Monoclinic Fr4Mg2SeS3 from first principles

This crystal was derived from Fr2MgS2 (Ibam; itself a constructed crystal) by replacing 25% of the S by Se in an ordered pattern.

VASP relaxed the cell in HSE06, with PBE PAW potentials (Mg, S, Se, Fr_sv), a 450 eV cutoff, Gaussian smearing of 0.02 eV, 25% exact exchange screened at 0.2 1/Å, and energies, forces and stresses corrected to twice the k-points along each axis by r2SCAN's change. A copy was also relaxed with r2SCAN (VASP) and the machine-learned potential PET-MAD-S 1.6.

Computing times, on virtual CPUs of a shared Intel Xeon server
Method | k-points | One run
HSE06 (VASP) | 3×3×3 | 8.9 min on 16 CPUs
r2SCAN (VASP) | 5×5×5 | 6 min on 8 CPUs
MS-PBEl (VASP) | 5×5×5 | 3.6 min on 12 CPUs
LC-ωPBE (VASP) | 3×3×3 | 7.4 min on 16 CPUs
PET-MAD-S 1.6 | n/a | under 1 s on 1 CPU
One run is the wall time to compute the 10-atom cell from scratch, at fixed geometry with those k-points, plus any analysis of its bands, orbitals and charges, which differs between methods. Semilocal runs correct the energies, forces and stresses of HSE06 (VASP) for a coarse k-mesh, and a single run's time leaves them out.

The formation energy's elemental references include the S8 molecule. The HSE06 k-mesh is coarse, which can put its gap about 0.05 eV off.

Monoclinic, Cm (No. 8), with a = 15.978 Å, b = 6.641 Å, c = 7.655 Å, β = 116.6°
Mg 4b (0.4974, 0.254, 0.995)
Se 2a (0.5977, 0, 0.271)
S 2a (0.4069, 0, 0.743), 2a (0.9062, 0, 0.082), 2a (0.0903, 0, 0.910)
Fr 2a (0.8580, 0, 0.517), 2a (0.1487, 0, 0.487), 2a (0.6529, 0, 0.817), 2a (0.3445, 0, 0.183)

Property | HSE06 | r2SCAN | PET-MAD-S 1.6
Band gap (eV) | 3.03 | 2.65 | n/a
Formation energy (eV/atom) | −1.317 | −1.455 | −1.428
Volume per atom (Å³) | 36.31 | 36.18 | 36.09
Harmonic-mean electron mass (m_e) | n/a | 0.252 | n/a
Harmonic-mean hole mass (m_e) | n/a | 1.53 | n/a

In HSE06 the gap is indirect; the conduction edge is mainly Fr s and S s. LC-ωPBE typically makes a semiconductor's gap 4.5 eV too wide. The hybrid LC-ωPBE in the program VASP disagrees on the band gap, giving 7.77 eV.

At 0 K, PET-MAD-S 1.6 finds almost no stiffness against one strain.